Relaxed structures from a DFT study of the As vacancy at the Ga core of the 30° Shockley partial in GaAs (F-43m)

They can include metastable forms and reference structures, such as a clean host or a free molecule. Learned potentials proposed many of the starting structures, and made any amorphous part.

The defect in the dipole's cell (As287Ga288, charge -3), relaxed in r2SCAN:
575
Lattice="21.4436 -19.6645 0.9696 20.3312 19.6645 -0.8532 0 0 16.0337" pbc="T T T"
As 12.498 9.398 -0.335
Ga 28.72 10.215 -0.292
As 17.197 6.13 -0.179
As 24.156 6.107 -0.163
Ga 19.52 6.937 -0.153
Ga 26.465 6.918 -0.221
As 19.488 9.391 -0.157
As 26.425 9.375 -0.215
Ga 14.826 10.224 -0.215
Ga 21.804 10.201 -0.157
As 14.851 12.681 -0.188
Ga 17.267 3.68 -0.12
As 21.802 12.657 -0.117
Ga 17.178 13.485 -0.113
Ga 24.11 13.473 -0.149
As 24.135 15.929 -0.072
Ga 15.217 0.414 0.05
As 17.266 15.94 -0.018
Ga 19.584 16.77 -0.002
As 12.969 -0.456 0.14
As 31.714 -3.594 0.282
Ga 12.985 -2.918 0.285
Ga 10.725 -6.309 0.468
As 10.754 -3.898 0.476
As 8.388 -7.013 0.594
Ga 31.68 -6.015 0.555
Ga 6.096 -2.902 0.721
Ga 33.969 -2.904 0.945
As 6.14 -0.427 0.861
Ga 3.9 0.443 0.969
As 41.228 -0.428 1.109
Ga 38.931 0.401 1.168
As 4.218 2.886 1.205
As 34.186 -0.415 1.299
Ga 6.579 3.695 1.267
As 6.637 6.149 1.368
Ga 34.482 3.74 1.508
As 34.519 6.186 1.536
As 32.191 2.972 1.649
Ga 8.983 6.946 1.559
As 11.429 2.811 1.685
As 13.693 6.126 1.736
Ga 29.906 6.977 1.656
As 29.887 9.422 1.687
Ga 11.341 10.249 1.65
As 9.583 -0.621 1.764
Ga 27.715 3.609 1.778
Ga 13.748 3.675 1.804
As 27.631 6.088 1.759
Ga 16.021 6.946 1.814
Ga 22.998 6.924 1.841
As 16.002 9.4 1.801
As 22.961 9.38 1.841
Ga 18.325 10.21 1.85
Ga 25.27 10.194 1.797
As 25.259 12.648 1.835
As 30.068 -0.462 1.872
Ga 25.566 0.36 1.942
As 25.4 2.824 1.876
As 18.437 2.853 1.906
Ga 20.755 3.661 1.907
As 20.682 6.116 1.858
As 18.339 12.665 1.892
Ga 20.655 13.482 1.903
As 23.241 -0.433 2.02
As 20.715 15.938 1.994
Ga 23.025 16.771 1.967
As 16.279 -0.417 2.11
Ga 11.766 0.399 2.075
Ga 18.582 0.403 2.059
As 18.728 -16.795 2.213
Ga 21.035 -15.961 2.179
As 21.052 -3.689 2.178
As 28.092 -3.68 2.221
Ga 16.406 -2.87 2.211
Ga 23.382 -2.887 2.159
Ga 30.467 -2.887 2.219
As 21.104 -13.505 2.251
Ga 16.489 -12.676 2.312
Ga 23.423 -12.681 2.259
As 16.496 -10.223 2.334
As 23.451 -10.227 2.285
Ga 18.805 -9.409 2.289
Ga 25.78 -9.403 2.324
As 18.784 -6.956 2.272
As 25.78 -6.952 2.292
Ga 14.15 -6.162 2.35
Ga 21.099 -6.142 2.251
Ga 28.123 -6.125 2.347
As 14.112 -3.706 2.304
Ga 32.177 0.616 2.339
Ga 9.553 -3.01 2.407
As 30.452 -10.25 2.484
Ga 11.87 -9.45 2.463
As 11.856 -7.003 2.494
As 32.81 -6.961 2.585
Ga 7.229 -6.204 2.613
As 7.248 -3.758 2.671
Ga 7.493 0.418 2.748
Ga 35.142 -6.161 2.795
As 35.229 -3.709 2.908
Ga 37.56 -2.904 2.973
As 2.836 -0.427 2.98
Ga 0.548 0.416 3.043
As 37.794 -0.443 3.16
Ga 35.499 0.344 3.249
As 7.795 2.831 3.26
As 35.613 2.844 3.46
Ga 10.17 3.596 3.61
As 10.165 6.076 3.599
Ga 33.371 6.98 3.558
Ga 31.084 3.82 3.662
As 31.046 6.244 3.665
Ga 12.498 6.932 3.719
As 12.499 9.398 3.684
Ga 28.733 10.215 3.71
As 28.847 2.826 3.799
As 17.192 6.123 3.834
As 24.165 6.107 3.837
Ga 26.474 6.922 3.766
As 26.432 9.382 3.783
Ga 14.83 10.216 3.802
As 14.852 12.672 3.844
Ga 28.936 0.328 3.895
As 21.927 2.842 3.916
As 14.93 2.853 3.851
Ga 24.239 3.646 3.875
Ga 17.26 3.669 3.894
Ga 19.517 6.933 3.859
As 19.49 9.388 3.855
Ga 21.807 10.202 3.852
As 21.814 12.661 3.895
Ga 17.177 13.482 3.906
Ga 24.126 13.482 3.86
As 24.181 15.943 3.938
As 19.774 -0.423 4.05
As 26.637 -0.443 4.014
Ga 22.079 0.387 4.013
As 17.244 15.937 4.01
Ga 19.563 16.767 4.016
Ga 15.061 0.41 4.086
As 22.183 -16.785 4.177
Ga 17.569 -15.973 4.234
Ga 24.509 -15.95 4.186
As 17.575 -3.692 4.21
As 24.55 -3.696 4.195
Ga 19.882 -2.876 4.169
Ga 26.893 -2.89 4.197
As 12.733 -0.435 4.197
As 17.634 -13.511 4.299
As 24.584 -13.496 4.268
Ga 19.943 -12.687 4.263
Ga 26.917 -12.674 4.331
As 19.962 -10.229 4.29
As 26.954 -10.217 4.348
Ga 15.341 -9.417 4.349
Ga 22.282 -9.41 4.285
As 15.321 -6.967 4.339
As 22.269 -6.957 4.263
Ga 17.626 -6.145 4.276
Ga 24.599 -6.147 4.28
Ga 12.937 -2.884 4.297
As 13.042 -10.245 4.436
As 29.306 -6.928 4.405
As 31.668 -3.593 4.407
Ga 29.294 -9.392 4.462
Ga 10.665 -6.145 4.484
Ga 31.648 -6.067 4.535
As 10.633 -3.663 4.499
As 8.38 -6.998 4.601
Ga 6.167 -2.903 4.726
As 6.417 -0.438 4.819
Ga 32.245 0.627 4.828
Ga 34.036 -2.872 4.894
Ga 4.089 0.417 4.942
As 41.156 -0.429 5.137
Ga 38.862 0.404 5.212
As 4.248 2.874 5.204
As 34.372 -0.444 5.283
Ga 6.595 3.685 5.261
As 6.647 6.144 5.366
Ga 34.504 3.737 5.481
As 34.528 6.184 5.541
As 32.224 2.959 5.618
Ga 8.988 6.944 5.563
As 11.387 2.788 5.717
Ga 29.902 6.993 5.694
As 29.885 9.434 5.705
Ga 11.33 10.271 5.656
Ga 13.728 3.654 5.824
Ga 27.677 3.67 5.779
As 13.678 6.115 5.755
As 27.615 6.13 5.771
Ga 16.012 6.937 5.827
Ga 23.003 6.919 5.845
As 15.996 9.393 5.818
As 22.963 9.375 5.848
Ga 25.271 10.184 5.803
As 25.256 12.638 5.848
As 30.228 -0.37 5.897
As 25.381 2.839 5.89
As 18.446 2.852 5.912
Ga 20.762 3.659 5.914
As 20.688 6.113 5.865
Ga 18.323 10.205 5.86
As 18.337 12.66 5.906
Ga 20.655 13.48 5.91
As 23.197 -0.433 6.049
Ga 18.603 0.402 6.03
Ga 25.498 0.378 6.011
As 20.716 15.937 5.996
Ga 23.029 16.776 5.962
As 16.306 -0.423 6.056
As 18.713 -16.793 6.225
Ga 21.025 -15.959 6.191
As 21.038 -3.691 6.188
Ga 16.41 -2.876 6.203
Ga 23.358 -2.885 6.175
As 21.098 -13.503 6.261
Ga 16.495 -12.674 6.317
Ga 23.418 -12.674 6.271
As 16.497 -10.222 6.346
As 23.45 -10.22 6.295
Ga 18.806 -9.409 6.299
Ga 25.781 -9.399 6.341
As 18.783 -6.956 6.283
As 25.78 -6.945 6.308
Ga 14.155 -6.164 6.343
Ga 21.1 -6.144 6.261
As 14.116 -3.71 6.281
As 28.081 -3.658 6.268
Ga 30.427 -2.802 6.337
Ga 11.627 0.388 6.272
Ga 11.87 -9.447 6.437
As 11.859 -7.004 6.434
Ga 28.12 -6.116 6.385
As 30.451 -10.251 6.5
As 32.781 -6.924 6.601
Ga 7.224 -6.218 6.632
Ga 9.521 -3.008 6.625
As 7.225 -3.776 6.717
Ga 35.122 -6.147 6.812
As 35.161 -3.692 6.934
As 2.872 -0.42 6.919
Ga 7.351 0.439 6.949
Ga 37.508 -2.889 6.988
Ga 0.578 0.415 7
As 37.702 -0.424 7.21
As 9.516 -0.614 7.256
Ga 35.395 0.424 7.346
As 7.758 2.857 7.289
As 35.593 2.891 7.479
Ga 10.15 3.614 7.633
As 10.154 6.089 7.612
Ga 33.365 6.989 7.561
Ga 31.087 3.715 7.658
As 31.066 6.175 7.663
Ga 12.487 6.955 7.727
As 12.48 9.428 7.698
Ga 28.721 10.216 7.723
As 28.805 2.897 7.794
As 17.201 6.128 7.842
Ga 26.461 6.924 7.791
As 26.425 9.38 7.798
Ga 14.818 10.23 7.809
Ga 28.996 0.454 7.854
As 21.92 2.84 7.931
As 14.954 2.85 7.856
Ga 17.271 3.678 7.898
Ga 24.232 3.65 7.898
As 24.155 6.108 7.852
Ga 19.524 6.934 7.866
As 19.492 9.387 7.863
Ga 21.808 10.198 7.86
As 14.828 12.688 7.861
As 21.806 12.654 7.903
Ga 17.162 13.489 7.911
Ga 24.113 13.469 7.868
As 24.14 15.926 7.948
As 26.697 -0.418 7.998
Ga 22.039 0.384 8.045
As 17.227 15.943 8.009
Ga 19.56 16.77 8.016
As 19.729 -0.422 8.07
Ga 15.22 0.412 8.068
As 22.19 -16.787 8.176
Ga 17.568 -15.969 8.25
Ga 24.516 -15.953 8.185
As 17.558 -3.688 8.22
As 24.526 -3.687 8.2
Ga 19.868 -2.874 8.182
Ga 26.855 -2.873 8.235
As 12.971 -0.456 8.158
As 17.632 -13.508 8.309
As 24.585 -13.499 8.268
Ga 19.941 -12.687 8.275
Ga 26.92 -12.684 8.335
As 19.963 -10.23 8.298
Ga 22.28 -9.41 8.297
As 15.307 -6.961 8.349
As 22.268 -6.957 8.272
Ga 17.616 -6.143 8.285
Ga 24.594 -6.14 8.298
Ga 12.987 -2.917 8.302
As 13.022 -10.222 8.442
As 26.951 -10.224 8.359
Ga 15.331 -9.415 8.358
As 29.294 -6.924 8.43
Ga 29.286 -9.389 8.478
Ga 10.726 -6.307 8.485
As 10.756 -3.897 8.493
As 31.598 -3.557 8.479
As 8.389 -7.012 8.61
Ga 31.626 -6.035 8.578
Ga 6.099 -2.902 8.74
Ga 33.97 -2.825 8.944
As 6.14 -0.427 8.878
Ga 3.9 0.442 8.987
As 41.219 -0.43 9.122
Ga 38.921 0.398 9.19
As 4.218 2.884 9.223
As 34.17 -0.372 9.313
Ga 6.579 3.695 9.284
As 6.635 6.149 9.387
Ga 34.477 3.744 9.515
As 34.52 6.189 9.546
Ga 8.982 6.951 9.578
As 11.429 2.812 9.702
As 32.187 2.982 9.672
As 13.691 6.133 9.749
Ga 29.908 6.986 9.677
As 29.888 9.43 9.704
Ga 11.31 10.325 9.674
As 9.584 -0.621 9.782
Ga 13.747 3.68 9.818
Ga 27.685 3.668 9.838
As 27.62 6.129 9.787
Ga 16.02 6.95 9.83
As 15.998 9.404 9.82
Ga 25.273 10.191 9.816
As 30.019 -0.363 9.882
As 25.387 2.838 9.904
As 18.44 2.851 9.925
Ga 20.759 3.659 9.929
As 20.686 6.114 9.877
Ga 23.001 6.923 9.861
As 22.964 9.379 9.859
Ga 18.322 10.213 9.865
As 25.263 12.646 9.853
As 18.333 12.668 9.909
Ga 20.651 13.482 9.918
As 23.226 -0.429 10.046
Ga 25.544 0.375 10.016
As 20.707 15.939 10.005
Ga 23.019 16.77 9.979
As 16.282 -0.418 10.127
Ga 11.768 0.4 10.092
Ga 18.585 0.401 10.079
As 18.723 -16.797 10.229
Ga 21.031 -15.964 10.195
As 21.037 -3.69 10.194
Ga 16.41 -2.871 10.229
Ga 23.357 -2.884 10.196
As 21.099 -13.507 10.268
Ga 16.49 -12.674 10.327
Ga 23.418 -12.684 10.278
As 16.496 -10.222 10.349
As 23.443 -10.229 10.303
Ga 18.805 -9.409 10.305
As 18.783 -6.956 10.285
As 25.765 -6.952 10.32
Ga 21.098 -6.142 10.268
As 14.115 -3.705 10.321
As 28.011 -3.658 10.274
Ga 25.77 -9.404 10.351
Ga 14.152 -6.16 10.366
Ga 28.099 -6.11 10.413
Ga 9.556 -3.009 10.425
Ga 30.318 -2.746 10.441
Ga 32.16 0.635 10.403
As 30.444 -10.245 10.514
Ga 11.872 -9.446 10.481
As 11.858 -7.001 10.511
Ga 7.231 -6.205 10.631
As 32.719 -6.864 10.675
As 7.251 -3.759 10.688
Ga 35.075 -6.116 10.82
Ga 7.494 0.419 10.765
As 35.106 -3.665 10.978
Ga 37.474 -2.903 10.99
As 2.83 -0.428 10.996
Ga 0.539 0.412 11.059
As 37.782 -0.445 11.177
Ga 35.499 0.372 11.281
As 7.796 2.831 11.277
As 35.612 2.865 11.469
Ga 10.17 3.6 11.626
As 10.163 6.08 11.616
Ga 33.373 6.981 11.575
Ga 31.077 3.83 11.686
As 31.048 6.252 11.684
Ga 12.492 6.951 11.724
As 12.487 9.418 11.687
Ga 28.735 10.216 11.731
As 28.837 2.851 11.82
As 17.193 6.123 11.848
Ga 26.472 6.931 11.806
As 26.432 9.388 11.81
Ga 14.816 10.237 11.81
As 14.83 12.693 11.847
As 21.928 2.842 11.94
As 14.931 2.853 11.864
Ga 17.261 3.669 11.91
Ga 24.238 3.652 11.91
As 24.164 6.111 11.861
Ga 19.517 6.934 11.875
As 19.49 9.389 11.868
Ga 21.807 10.203 11.868
As 21.814 12.661 11.907
Ga 17.158 13.492 11.915
Ga 24.126 13.481 11.875
As 26.656 -0.455 12.038
Ga 22.079 0.386 12.048
Ga 28.963 0.36 11.974
As 17.221 15.947 12.01
As 24.18 15.942 11.95
Ga 19.544 16.768 12.02
As 19.774 -0.423 12.073
Ga 15.062 0.41 12.101
As 22.175 -16.79 12.193
Ga 17.567 -15.966 12.249
Ga 24.501 -15.956 12.202
As 17.576 -3.693 12.23
As 24.524 -3.693 12.216
Ga 19.882 -2.876 12.194
As 12.734 -0.435 12.214
As 17.634 -13.506 12.315
As 24.573 -13.506 12.285
Ga 19.941 -12.686 12.281
Ga 26.903 -12.684 12.349
As 19.958 -10.23 12.307
Ga 22.275 -9.412 12.305
As 22.258 -6.96 12.281
Ga 17.628 -6.145 12.293
Ga 24.583 -6.142 12.312
Ga 12.94 -2.884 12.315
Ga 26.875 -2.925 12.325
As 26.934 -10.235 12.368
Ga 15.343 -9.416 12.366
As 15.323 -6.966 12.355
As 29.267 -6.945 12.445
As 13.045 -10.245 12.452
Ga 29.262 -9.387 12.484
Ga 10.668 -6.145 12.503
As 10.636 -3.663 12.517
Ga 31.557 -3.342 12.5
As 8.381 -6.998 12.619
Ga 31.521 -5.851 12.664
Ga 6.166 -2.903 12.74
As 6.415 -0.438 12.835
Ga 32.19 0.598 12.895
Ga 33.893 -2.764 13.046
Ga 4.086 0.416 12.958
As 41.147 -0.429 13.154
Ga 38.851 0.403 13.233
As 4.246 2.872 13.22
As 34.391 -0.358 13.321
Ga 6.593 3.685 13.278
As 6.646 6.142 13.381
Ga 34.496 3.731 13.5
As 32.22 2.951 13.629
As 34.528 6.181 13.558
Ga 8.986 6.952 13.579
As 30.28 -0.686 13.749
As 11.386 2.789 13.732
Ga 29.903 6.99 13.716
As 29.887 9.433 13.726
Ga 11.333 10.283 13.672
Ga 13.726 3.656 13.834
Ga 27.695 3.651 13.821
As 13.677 6.116 13.759
As 27.621 6.118 13.802
Ga 16.01 6.941 13.837
As 15.994 9.397 13.821
Ga 25.27 10.187 13.826
As 25.39 2.832 13.913
As 18.444 2.852 13.93
Ga 20.761 3.66 13.934
As 20.686 6.115 13.883
Ga 23.001 6.923 13.866
As 22.961 9.378 13.867
Ga 18.32 10.208 13.87
As 25.255 12.64 13.867
As 18.337 12.664 13.909
Ga 20.654 13.482 13.92
Ga 25.527 0.366 14.028
As 20.714 15.94 13.999
Ga 23.026 16.777 13.972
As 16.305 -0.423 14.074
As 23.214 -0.435 14.074
Ga 18.602 0.401 14.051
As 18.705 -16.793 14.241
Ga 21.017 -15.963 14.207
As 21.038 -3.691 14.214
As 28.288 -3.608 14.222
Ga 16.411 -2.876 14.223
Ga 23.362 -2.892 14.206
As 21.092 -13.507 14.278
Ga 16.493 -12.674 14.335
Ga 23.41 -12.68 14.288
As 23.44 -10.229 14.313
Ga 18.805 -9.408 14.318
As 18.782 -6.956 14.302
As 25.765 -6.958 14.327
Ga 21.097 -6.144 14.281
As 14.117 -3.711 14.3
Ga 11.626 0.389 14.288
As 16.497 -10.221 14.363
Ga 25.766 -9.402 14.357
Ga 14.157 -6.165 14.361
Ga 28.07 -6.027 14.379
As 30.452 -10.248 14.509
Ga 11.872 -9.451 14.456
As 11.861 -7.007 14.452
As 32.776 -6.937 14.601
Ga 7.224 -6.218 14.649
Ga 9.52 -3.008 14.642
As 7.223 -3.776 14.733
Ga 35.098 -6.122 14.816
As 2.87 -0.42 14.934
As 35.197 -3.668 14.953
Ga 37.519 -2.889 15.011
Ga 0.576 0.416 15.014
Ga 7.349 0.438 14.965
As 37.703 -0.421 15.237
As 9.515 -0.614 15.271
As 7.757 2.856 15.305
Ga 35.401 0.454 15.374
As 35.599 2.911 15.508
Ga 10.148 3.614 15.649
As 10.156 6.087 15.626
Ga 33.363 6.979 15.579
Ga 29.123 0.264 15.723
Ga 31.08 3.696 15.659
As 31.065 6.16 15.683
Ga 12.494 6.938 15.74
As 28.844 2.768 15.79
As 21.922 2.839 15.949
As 14.95 2.852 15.87
Ga 24.236 3.647 15.91
As 26.754 -0.457 15.994
Ga 26.94 -2.93 16.118
As 19.731 -0.421 16.089
Ga 22.044 0.382 16.057
As 22.188 -16.787 16.191
Ga 24.515 -15.953 16.2
As 17.559 -3.688 16.242
As 24.57 -3.692 16.216
Ga 19.87 -2.875 16.203
Ga 17.571 -15.961 16.269
As 17.634 -13.502 16.328
As 24.587 -13.499 16.284
Ga 19.942 -12.684 16.292
Ga 26.922 -12.68 16.348
As 19.963 -10.229 16.317
Ga 22.279 -9.41 16.313
As 22.265 -6.958 16.293
Ga 17.615 -6.143 16.304
Ga 24.59 -6.141 16.304
As 26.959 -10.222 16.369
Ga 15.33 -9.418 16.376
As 15.306 -6.963 16.367
As 29.321 -6.906 16.406
As 13.022 -10.23 16.461
Ga 29.293 -9.364 16.478
